Relaxed structures from a DFT study of these cases:
- H2O adsorbed on a full inhibitor layer of ethanol (bound by EtOH + OH* → C2H5O* + H2O; 4.1 per nm²) on amorphous TiO2 with 4.1 OH per nm²
- the reaction C2H5O* + H2O → EtOH + OH* at a full inhibitor layer of ethanol (bound by EtOH + OH* → C2H5O* + H2O; 4.1 per nm²) on amorphous TiO2 with 4.1 OH per nm²

They can include metastable forms and reference structures, such as a clean host or a free molecule. Learned potentials proposed many of the starting structures, and made any amorphous part.

A slab (C12H30O75Ti36), relaxed in r2SCAN+rVV10 with the first 47 atoms held:
153
Lattice="13 0 0 -6.5 11.2583 0 0 0 30" pbc="T T F"
O 7.145 3.862 6
O -3.152 5.491 6.403
O 4.19 3.112 6.476
O 3.922 0.177 6.751
Ti 8.773 4.061 6.781
O -2.293 8.465 6.923
O 9.6 2.466 7.042
Ti 5.65 3.967 7.07
Ti -2.344 6.75 7.475
Ti 3.905 1.723 7.724
O 5.365 5.664 7.66
Ti -2.189 10.043 7.885
O -0.652 6.258 7.987
Ti 9.406 1.253 8.396
O 8.118 4.448 8.43
O 4.618 8.38 8.356
O 4.009 11.092 8.418
O 5.609 2.754 8.466
O 7.615 0.843 8.588
O 2.293 1.978 8.579
O -0.467 9.516 8.633
O -3.709 9.711 8.83
Ti 5.281 6.845 9.042
O 4.681 0.531 9.054
O -3.212 6.684 9.059
O 7.301 7.459 9.077
O 1.489 4.777 9.332
O 6.505 10.214 9.357
Ti 4.756 9.804 9.48
Ti 6.247 1.338 9.596
Ti 8.244 5.801 9.605
Ti 0.101 5.889 9.558
Ti -5.105 9.102 9.731
O 9.809 2.031 9.945
O 3.756 6.204 9.909
Ti 1.299 1.832 10.098
Ti 0.307 9.35 10.187
O 2.165 9.78 10.227
O -0.526 1.768 10.281
O 6.402 5.481 10.282
O 0.693 7.411 10.531
Ti 2.87 4.807 10.566
O -1.097 5.112 10.661
O 4.293 3.589 10.766
O 5.373 8.192 10.752
O -0.17 11.157 10.923
O 1.778 0.325 10.963
O 6.796 2.591 11.057
O 8.905 5.026 11.149
Ti 10.99 1.402 11.189
O 1.8 3.08 11.328
O -1.362 8.972 11.31
O 4.397 10.714 11.267
Ti 5.805 4.265 11.445
O -4.4 8.735 11.43
Ti -2.447 4.918 11.818
Ti 2.67 10.094 11.946
O 10.709 3.039 12.14
O 1.998 5.452 12.131
O 8.793 0.7 12.172
Ti -2.84 8.592 12.293
O 4.716 5.634 12.406
Ti 1.482 7.273 12.38
Ti 5.056 7.556 12.377
O 3.146 8.173 12.436
O 0.944 9.398 12.424
O -2.46 6.752 12.508
Ti 2.201 0.139 12.724
Ti 7.478 1.837 12.652
Ti -0.708 10.451 12.659
O -2.682 10.562 12.764
O 6.823 7.038 12.976
O 11.939 1.188 13.076
Ti 1.886 3.495 13.189
O 6.363 3.927 13.311
O 6.194 0.83 13.37
O 2.268 1.715 13.531
O 5.482 9.014 13.524
O -5.529 10.375 13.604
O -2.23 4.727 13.784
O 0.572 7.062 13.839
Ti -1.437 2.97 13.867
O 0.279 3.586 13.975
Ti 7.358 8.395 13.978
Ti 5.487 10.852 13.994
O 8.412 2.609 14.106
O -3.708 8.188 14.067
O -1.038 9.26 14.114
Ti 4.784 5 14.227
O 3.543 10.626 14.177
O 3.251 4.085 14.269
Ti -2.943 6.415 14.342
O 4.422 6.706 14.791
O 8.531 5.652 14.923
Ti 7.499 4.157 14.982
Ti -0.141 8.248 15.26
O 10.822 2.413 15.404
H 5.086 0.325 15.572
O 7.841 0.381 15.627
O -1.557 6.666 15.568
O 6.04 11.257 15.627
O 5.923 4.622 15.68
O 6.852 8.094 15.69
O 1.512 8.916 15.652
Ti 9.082 1.896 15.78
Ti 2.827 10.137 15.776
H 1.632 1.719 15.874
H 5.63 1.97 15.929
H 0.602 5.102 15.897
H -5.1 10.52 16.062
Ti 5.154 7.645 16.2
C 5.557 0.955 16.324
O 8.242 3.26 16.508
H -1.821 4.856 16.528
O 4.145 9.121 16.521
H -2.676 9.821 16.493
C -5.858 11.173 16.509
C 6.904 0.409 16.735
C -1.283 5.797 16.686
C 1.227 1.284 16.788
C 0.205 5.554 16.805
O -0.937 8.797 16.842
O 9.76 0.433 17.013
H 0.748 6.483 17.017
H -2.891 8.152 17.005
H 0.297 10.646 17.108
H 4.911 0.994 17.206
H 0.476 1.963 17.194
C -2.278 9.052 17.172
H 6.796 10.684 17.426
H 7.325 1.015 17.547
H 2.039 1.19 17.514
H 7.877 6.182 17.461
H 11.534 1.24 17.645
H 0.4 4.884 17.645
H -1.679 6.283 17.583
O 5.252 6.74 17.73
C 10.746 0.591 18.031
H 5.877 4.837 18.118
H 4.676 10.866 18.234
C 6.023 5.848 18.508
C 7.493 6.216 18.482
C -2.404 9.493 18.617
H -1.819 10.396 18.799
H 7.646 7.224 18.874
H -3.449 9.702 18.858
H 9.67 2.161 19.052
H 8.064 5.511 19.09
C 10.111 1.184 19.27
H -2.043 8.713 19.29
H 5.632 5.886 19.531
H 9.326 0.531 19.656
H 10.863 1.317 20.051

A slab (C12H32O76Ti36), relaxed in r2SCAN+rVV10 with the first 47 atoms held:
156
Lattice="13 0 0 -6.5 11.2583 0 0 0 30" pbc="T T F"
O 7.145 3.862 6
O -3.152 5.491 6.403
O 4.19 3.112 6.476
O 3.922 0.177 6.751
Ti 8.773 4.061 6.781
O -2.293 8.465 6.923
O 9.6 2.466 7.042
Ti 5.65 3.967 7.07
Ti -2.344 6.75 7.475
Ti 3.905 1.723 7.724
O 5.365 5.664 7.66
Ti -2.189 10.043 7.885
O -0.652 6.258 7.987
Ti 9.406 1.253 8.396
O 8.118 4.448 8.43
O 4.618 8.38 8.356
O 4.009 11.092 8.418
O 5.609 2.754 8.466
O 7.615 0.843 8.588
O 2.293 1.978 8.579
O -0.467 9.516 8.633
O -3.709 9.711 8.83
Ti 5.281 6.845 9.042
O 4.681 0.531 9.054
O -3.212 6.684 9.059
O 7.301 7.459 9.077
O 1.489 4.777 9.332
O 6.505 10.214 9.357
Ti 4.756 9.804 9.48
Ti 6.247 1.338 9.596
Ti 8.244 5.801 9.605
Ti 0.101 5.889 9.558
Ti -5.105 9.102 9.731
O 9.809 2.031 9.945
O 3.756 6.204 9.909
Ti 1.299 1.832 10.098
Ti 0.307 9.35 10.187
O 2.165 9.78 10.227
O -0.526 1.768 10.281
O 6.402 5.481 10.282
O 0.693 7.411 10.531
Ti 2.87 4.807 10.566
O -1.097 5.112 10.661
O 4.293 3.589 10.766
O 5.373 8.192 10.752
O -0.17 11.157 10.923
O 1.778 0.325 10.963
O 6.8 2.593 11.056
O 8.901 5.025 11.147
Ti 10.994 1.401 11.196
O 1.801 3.083 11.33
O -1.352 8.971 11.326
O 4.387 10.713 11.262
Ti 5.805 4.269 11.446
O -4.428 8.75 11.432
Ti -2.446 4.911 11.813
Ti 2.666 10.088 11.924
O 10.701 3.037 12.146
O 2.019 5.471 12.129
O 8.803 0.678 12.188
Ti -2.862 8.587 12.265
O 4.74 5.671 12.398
Ti 1.492 7.274 12.361
Ti 5.076 7.596 12.403
O 3.142 8.188 12.439
O 0.935 9.376 12.409
O -2.474 6.76 12.472
Ti 7.487 1.827 12.643
Ti 2.226 0.139 12.726
Ti -0.7 10.436 12.684
O -2.662 10.531 12.786
O 6.833 7.099 12.978
O 11.969 1.193 13.074
Ti 1.936 3.48 13.194
O 6.352 3.941 13.311
O 6.199 0.825 13.365
O 2.343 1.713 13.533
O 5.48 9.082 13.557
O -5.482 10.402 13.637
O -2.139 4.769 13.761
O 0.525 7.005 13.806
Ti -1.389 2.976 13.851
O 0.338 3.574 13.974
O -3.679 8.205 14.048
Ti 7.384 8.452 13.987
O 8.415 2.619 14.069
Ti 5.47 10.906 14.096
Ti 4.813 5.035 14.217
O -0.949 9.333 14.246
O 3.289 4.109 14.271
Ti -2.909 6.429 14.318
O 3.597 10.823 14.398
O 4.447 6.754 14.764
O 8.568 5.649 14.872
Ti 7.525 4.169 14.963
Ti -0.001 8.202 15.205
O 1.672 8.904 15.318
H 5.092 0.918 15.432
O 10.857 2.472 15.377
O -1.59 6.761 15.604
O 12.633 0.086 15.684
O 7.83 0.403 15.704
Ti 9.119 1.891 15.75
O 5.972 4.711 15.668
O 6.907 8.109 15.697
H 1.768 1.745 15.932
H 0.306 4.874 15.894
Ti 2.82 10.148 15.944
H -5.023 10.547 16.09
H 5.842 2.343 16.176
Ti 5.204 7.655 16.185
C 5.589 1.293 16.325
H -2.153 4.943 16.429
O 8.276 3.264 16.471
O 4.237 9.142 16.535
C -5.761 11.213 16.549
H -2.422 10.053 16.618
C 6.787 0.45 16.702
C -1.489 5.782 16.668
C 1.364 1.304 16.843
C -0.069 5.289 16.829
H -3.084 8.432 16.829
H -0.042 10.682 16.849
O 9.825 0.591 17.048
O -0.266 8.507 17.087
H 4.881 1.259 17.158
H 0.59 6.092 17.164
H 0.633 1.993 17.269
C -2.597 9.258 17.347
H 7.853 6.145 17.465
H -6.112 10.724 17.466
H 7.222 0.797 17.647
H 2.18 1.18 17.558
H -0.047 4.502 17.586
H -1.863 6.253 17.579
H 11.586 1.433 17.674
O 5.237 6.754 17.73
H 1.101 9.071 17.681
O 1.934 9.582 17.928
C -1.294 8.838 18.004
C 10.799 0.782 18.064
H 5.823 4.83 18.091
H -3.286 9.632 18.109
H 2.568 8.935 18.257
H 4.746 11.067 18.29
C 5.987 5.832 18.497
C 7.465 6.169 18.484
H -0.924 9.662 18.631
H -1.461 7.989 18.679
H 7.638 7.166 18.895
H 9.703 2.353 19.054
H 8.017 5.44 19.081
C 10.148 1.384 19.292
H 5.593 5.861 19.519
H 9.361 0.727 19.666
H 10.888 1.529 20.082

A slab (C12H32O76Ti36), relaxed in r2SCAN+rVV10 with the first 47 atoms held:
156
Lattice="13 0 0 -6.5 11.2583 0 0 0 30" pbc="T T F"
O 7.145 3.862 6
O -3.152 5.491 6.403
O 4.19 3.112 6.476
O 3.922 0.177 6.751
Ti 8.773 4.061 6.781
O -2.293 8.465 6.923
O 9.6 2.466 7.042
Ti 5.65 3.967 7.07
Ti -2.344 6.75 7.475
Ti 3.905 1.723 7.724
O 5.365 5.664 7.66
Ti -2.189 10.043 7.885
O -0.652 6.258 7.987
Ti 9.406 1.253 8.396
O 8.118 4.448 8.43
O 4.618 8.38 8.356
O 4.009 11.092 8.418
O 5.609 2.754 8.466
O 7.615 0.843 8.588
O 2.293 1.978 8.579
O -0.467 9.516 8.633
O -3.709 9.711 8.83
Ti 5.281 6.845 9.042
O 4.681 0.531 9.054
O -3.212 6.684 9.059
O 7.301 7.459 9.077
O 1.489 4.777 9.332
O 6.505 10.214 9.357
Ti 4.756 9.804 9.48
Ti 6.247 1.338 9.596
Ti 8.244 5.801 9.605
Ti 0.101 5.889 9.558
Ti -5.105 9.102 9.731
O 9.809 2.031 9.945
O 3.756 6.204 9.909
Ti 1.299 1.832 10.098
Ti 0.307 9.35 10.187
O 2.165 9.78 10.227
O -0.526 1.768 10.281
O 6.402 5.481 10.282
O 0.693 7.411 10.531
Ti 2.87 4.807 10.566
O -1.097 5.112 10.661
O 4.293 3.589 10.766
O 5.373 8.192 10.752
O -0.17 11.157 10.923
O 1.778 0.325 10.963
O 6.804 2.595 11.049
O 8.912 5.029 11.149
Ti 10.994 1.402 11.2
O 1.799 3.083 11.333
O -1.351 8.968 11.326
O 4.385 10.712 11.257
Ti 5.807 4.271 11.447
O -4.413 8.75 11.429
Ti -2.439 4.914 11.824
Ti 2.665 10.089 11.911
O 2.028 5.47 12.13
O 8.817 0.677 12.188
O 10.715 3.04 12.151
Ti -2.856 8.588 12.274
O 4.762 5.692 12.404
Ti 1.5 7.275 12.355
Ti 5.082 7.618 12.414
O 3.148 8.202 12.446
O 0.937 9.383 12.408
O -2.469 6.759 12.495
Ti 7.5 1.833 12.633
Ti 2.226 0.142 12.728
Ti -0.698 10.447 12.676
O -2.659 10.534 12.787
O 6.838 7.149 12.987
O 11.944 1.177 13.096
Ti 1.94 3.479 13.196
O 6.367 3.942 13.305
O 6.215 0.831 13.359
O 2.356 1.716 13.536
O 5.451 9.12 13.591
O -5.472 10.412 13.649
O -2.139 4.764 13.78
O 0.532 7.018 13.789
Ti -1.392 2.968 13.867
O 0.339 3.559 13.977
Ti 7.394 8.488 14.012
O 8.432 2.61 14.059
O -3.674 8.206 14.067
Ti 4.827 5.041 14.22
O -0.939 9.347 14.24
Ti 5.424 10.92 14.167
O 3.299 4.118 14.264
Ti -2.898 6.43 14.343
O 3.564 10.937 14.543
O 4.466 6.756 14.782
O 8.587 5.641 14.898
Ti 7.544 4.152 14.969
Ti 0.001 8.218 15.199
H 4.99 0.707 15.406
O 10.862 2.445 15.396
O 1.69 8.862 15.405
O -1.544 6.76 15.608
O 12.668 0.103 15.72
Ti 9.122 1.839 15.738
O 5.985 4.691 15.663
O 6.912 8.128 15.715
O 7.779 0.407 15.762
H 5.707 2.278 15.782
H 0.512 5.018 15.775
H 1.81 1.748 15.97
Ti 2.805 10.125 16.054
H -4.992 10.55 16.123
C 5.487 1.288 16.18
Ti 5.213 7.664 16.204
O 8.276 3.223 16.456
H -1.9 4.92 16.493
O 4.261 9.169 16.551
C -5.728 11.22 16.583
C 6.712 0.577 16.713
C 0.18 5.442 16.721
C -1.285 5.81 16.67
C 1.404 1.306 16.88
H -2.08 9.898 16.92
H 4.792 1.431 17.012
H 0.801 6.308 16.975
O -0.429 8.662 17.03
H -0.091 10.842 17.032
O 9.759 0.611 17.167
H 0.677 1.999 17.308
H -2.429 8.224 17.316
H 0.338 4.7 17.507
H 7.898 6.144 17.474
C -1.716 9.036 17.497
H -6.083 10.731 17.499
H 7.099 1.116 17.59
H 2.22 1.176 17.596
H 11.621 1.383 17.554
H -1.61 6.273 17.606
O 5.288 6.74 17.724
H 0.918 9.256 17.731
O 1.821 9.648 17.937
C 10.826 0.852 18.08
H 5.868 4.817 18.08
H 4.719 11.142 18.406
C 6.029 5.817 18.493
C 7.506 6.154 18.492
H 1.687 10.426 18.487
H 9.904 2.615 18.913
H 7.676 7.146 18.918
C -1.674 9.368 18.975
H 8.056 5.417 19.081
H -1.028 10.229 19.169
C 10.325 1.667 19.255
H -2.675 9.612 19.337
H 5.626 5.842 19.512
H -1.295 8.521 19.55
H 9.55 1.129 19.808
H 11.145 1.881 19.945

A slab (C12H30O75Ti36), relaxed in r2SCAN+rVV10 with the first 47 atoms held:
153
Lattice="13 0 0 -6.5 11.2583 0 0 0 30" pbc="T T F"
O 7.145 3.862 6
O -3.152 5.491 6.403
O 4.19 3.112 6.476
O 3.922 0.177 6.751
Ti 8.773 4.061 6.781
O -2.293 8.465 6.923
O 9.6 2.466 7.042
Ti 5.65 3.967 7.07
Ti -2.344 6.75 7.475
Ti 3.905 1.723 7.724
O 5.365 5.664 7.66
Ti -2.189 10.043 7.885
O -0.652 6.258 7.987
Ti 9.406 1.253 8.396
O 8.118 4.448 8.43
O 4.618 8.38 8.356
O 4.009 11.092 8.418
O 5.609 2.754 8.466
O 7.615 0.843 8.588
O 2.293 1.978 8.579
O -0.467 9.516 8.633
O -3.709 9.711 8.83
Ti 5.281 6.845 9.042
O 4.681 0.531 9.054
O -3.212 6.684 9.059
O 7.301 7.459 9.077
O 1.489 4.777 9.332
O 6.505 10.214 9.357
Ti 4.756 9.804 9.48
Ti 6.247 1.338 9.596
Ti 8.244 5.801 9.605
Ti 0.101 5.889 9.558
Ti -5.105 9.102 9.731
O 9.809 2.031 9.945
O 3.756 6.204 9.909
Ti 1.299 1.832 10.098
Ti 0.307 9.35 10.187
O 2.165 9.78 10.227
O -0.526 1.768 10.281
O 6.402 5.481 10.282
O 0.693 7.411 10.531
Ti 2.87 4.807 10.566
O -1.097 5.112 10.661
O 4.293 3.589 10.766
O 5.373 8.192 10.752
O -0.17 11.157 10.923
O 1.778 0.325 10.963
O 6.794 2.587 11.06
O 8.906 5.028 11.15
Ti 10.989 1.402 11.189
O 1.805 3.079 11.327
O -1.377 8.977 11.277
O 4.394 10.714 11.269
Ti 5.806 4.263 11.444
O -4.384 8.749 11.433
Ti -2.447 4.925 11.821
Ti 2.667 10.093 11.947
O 10.702 3.042 12.14
O 1.998 5.452 12.131
O 8.789 0.703 12.17
Ti -2.819 8.603 12.304
O 4.715 5.631 12.404
Ti 1.479 7.269 12.39
Ti 5.052 7.552 12.375
O 3.14 8.171 12.434
O 0.938 9.4 12.425
O -2.465 6.756 12.511
Ti -0.714 10.461 12.639
Ti 2.188 0.134 12.723
Ti 7.48 1.839 12.658
O -2.683 10.592 12.747
O 6.819 7.039 12.976
O 11.926 1.184 13.076
Ti 1.886 3.488 13.187
O 6.364 3.923 13.311
O 6.203 0.82 13.38
O 2.255 1.71 13.532
O 5.466 9.008 13.529
O -5.542 10.37 13.608
O -2.225 4.736 13.789
Ti -1.446 2.963 13.863
O 0.589 7.051 13.862
O 0.272 3.573 13.958
Ti 7.35 8.394 13.984
O -1.111 9.176 14.005
Ti 5.469 10.843 13.993
O 8.414 2.612 14.11
O -3.721 8.18 14.083
Ti 4.784 4.993 14.224
O 3.523 10.621 14.172
O 3.258 4.071 14.264
Ti -2.945 6.422 14.349
O 4.409 6.698 14.787
O 8.532 5.649 14.929
Ti 7.499 4.159 14.987
Ti -0.195 8.268 15.231
O 10.82 2.401 15.402
H 5.066 0.292 15.588
O 7.826 0.397 15.627
H -0.415 4.925 15.644
O -1.531 6.648 15.578
O 1.449 8.947 15.643
O 6.013 11.239 15.632
O 5.922 4.623 15.68
O 6.831 8.094 15.694
Ti 9.08 1.899 15.787
Ti 2.795 10.137 15.769
H 1.598 1.706 15.869
H 5.603 1.953 15.875
H -5.126 10.507 16.066
Ti 5.131 7.642 16.195
C 5.537 0.955 16.312
C -0.973 5.55 16.342
H -2.873 9.79 16.424
O 8.242 3.264 16.513
O 4.096 9.102 16.513
C -5.884 11.16 16.512
C 6.891 0.434 16.736
O -1.051 8.918 16.731
C 1.2 1.272 16.786
H -1.804 4.969 16.753
O 9.743 0.423 17.013
H 0.799 6.598 17.031
H -2.929 8.123 16.991
C -2.391 9.076 17.107
H 0.294 10.677 17.128
H 4.896 1.025 17.194
H 0.45 1.95 17.196
C -0.062 6.053 17.437
H 6.772 10.673 17.431
H 7.303 1.061 17.536
H 2.016 1.18 17.507
H 7.858 6.217 17.463
H 11.51 1.224 17.676
O 5.225 6.737 17.725
C 10.723 0.559 18.039
H 0.345 5.192 17.972
H 5.877 4.843 18.119
H -0.581 6.701 18.141
H 4.659 10.832 18.218
C 6.007 5.858 18.507
C 7.471 6.248 18.483
C -2.502 9.548 18.544
H -1.979 10.495 18.685
H -3.552 9.688 18.814
H 7.609 7.259 18.872
H 9.634 2.093 19.101
H 8.053 5.555 19.095
H -2.067 8.815 19.226
C 10.076 1.112 19.291
H 5.613 5.893 19.529
H 9.291 0.444 19.648
H 10.821 1.221 20.083

A slab (C10H26O75Ti36), relaxed in r2SCAN+rVV10 with the first 47 atoms held:
147
Lattice="13 0 0 -6.5 11.2583 0 0 0 30" pbc="T T F"
O 7.145 3.862 6
O -3.152 5.491 6.403
O 4.19 3.112 6.476
O 3.922 0.177 6.751
Ti 8.773 4.061 6.781
O -2.293 8.465 6.923
O 9.6 2.466 7.042
Ti 5.65 3.967 7.07
Ti -2.344 6.75 7.475
Ti 3.905 1.723 7.724
O 5.365 5.664 7.66
Ti -2.189 10.043 7.885
O -0.652 6.258 7.987
Ti 9.406 1.253 8.396
O 8.118 4.448 8.43
O 4.618 8.38 8.356
O 4.009 11.092 8.418
O 5.609 2.754 8.466
O 7.615 0.843 8.588
O 2.293 1.978 8.579
O -0.467 9.516 8.633
O -3.709 9.711 8.83
Ti 5.281 6.845 9.042
O 4.681 0.531 9.054
O -3.212 6.684 9.059
O 7.301 7.459 9.077
O 1.489 4.777 9.332
O 6.505 10.214 9.357
Ti 4.756 9.804 9.48
Ti 6.247 1.338 9.596
Ti 8.244 5.801 9.605
Ti 0.101 5.889 9.558
Ti -5.105 9.102 9.731
O 9.809 2.031 9.945
O 3.756 6.204 9.909
Ti 1.299 1.832 10.098
Ti 0.307 9.35 10.187
O 2.165 9.78 10.227
O -0.526 1.768 10.281
O 6.402 5.481 10.282
O 0.693 7.411 10.531
Ti 2.87 4.807 10.566
O -1.097 5.112 10.661
O 4.293 3.589 10.766
O 5.373 8.192 10.752
O -0.17 11.157 10.923
O 1.778 0.325 10.963
O 6.793 2.599 11.055
Ti 10.993 1.413 11.192
O 8.908 5.034 11.152
O 1.795 3.082 11.333
O 4.399 10.723 11.266
Ti 5.801 4.267 11.444
O -4.43 8.728 11.422
O -1.347 8.967 11.355
Ti -2.445 4.921 11.823
Ti 2.67 10.111 11.94
O 1.999 5.466 12.119
O 8.779 0.695 12.162
O 10.695 3.046 12.156
Ti 1.503 7.272 12.345
Ti -2.875 8.584 12.275
O 4.703 5.642 12.389
Ti 5.064 7.559 12.38
O 3.143 8.161 12.414
O 0.953 9.365 12.423
O -2.463 6.76 12.5
Ti 7.446 1.816 12.642
Ti 2.221 0.131 12.723
Ti -0.699 10.39 12.732
O -2.681 10.517 12.801
O 6.813 7.029 12.984
O 11.988 1.222 13.054
Ti 1.889 3.477 13.2
O 6.325 3.93 13.314
O 6.163 0.82 13.362
O 2.289 1.704 13.536
O 5.493 9.025 13.521
O -5.51 10.372 13.601
O -2.185 4.761 13.79
O 0.569 6.96 13.827
Ti -1.425 2.991 13.874
O 0.297 3.585 13.998
O -3.729 8.2 14.035
Ti 7.337 8.384 14.001
Ti 5.54 10.883 13.962
O 8.373 2.612 14.089
O 3.602 10.694 14.113
Ti 4.768 5.019 14.211
O 3.25 4.089 14.266
Ti -2.966 6.43 14.329
O -0.938 9.33 14.275
O 4.39 6.74 14.746
O 8.496 5.648 14.867
Ti 7.464 4.167 14.966
Ti 0.04 8.111 15.195
O 1.656 8.951 15.33
O 10.796 2.429 15.383
H 5.058 0.576 15.494
O 12.558 0.031 15.605
O 7.837 0.366 15.596
O -1.713 6.858 15.625
O 5.901 4.672 15.673
O 6.832 8.057 15.707
Ti 2.883 10.187 15.69
Ti 9.054 1.915 15.758
H 1.662 1.735 15.898
H -5.092 10.54 16.07
H 5.734 2.061 16.191
Ti 5.105 7.638 16.184
C 5.568 0.995 16.358
O 8.207 3.264 16.496
O 4.156 9.153 16.493
C -5.855 11.195 16.507
H -2.427 5.163 16.588
C 6.858 0.262 16.654
C 1.231 1.302 16.8
H 0.149 10.456 16.807
C -1.975 6.127 16.856
O 9.745 0.471 16.988
O 0.034 7.956 17.074
H 4.916 0.901 17.231
H 0.475 1.988 17.185
H -1.008 5.939 17.317
H -3.84 7.132 17.272
H 6.778 10.705 17.414
H 2.021 1.204 17.547
H 0.875 8.163 17.489
H 7.304 0.64 17.584
H 11.525 1.288 17.597
O 5.034 6.714 17.697
C -2.88 6.933 17.755
H 7.398 5.443 17.95
C 10.737 0.646 17.997
H 5.036 4.7 18.022
H -2.4 7.877 18.008
H 4.668 10.924 18.214
C 5.337 5.62 18.531
H -3.076 6.377 18.675
C 6.814 5.583 18.859
H 9.672 2.234 19.001
C 10.111 1.26 19.231
H 7.124 6.512 19.34
H 4.737 5.725 19.442
H 7.029 4.75 19.533
H 9.326 0.615 19.63
H 10.866 1.402 20.006
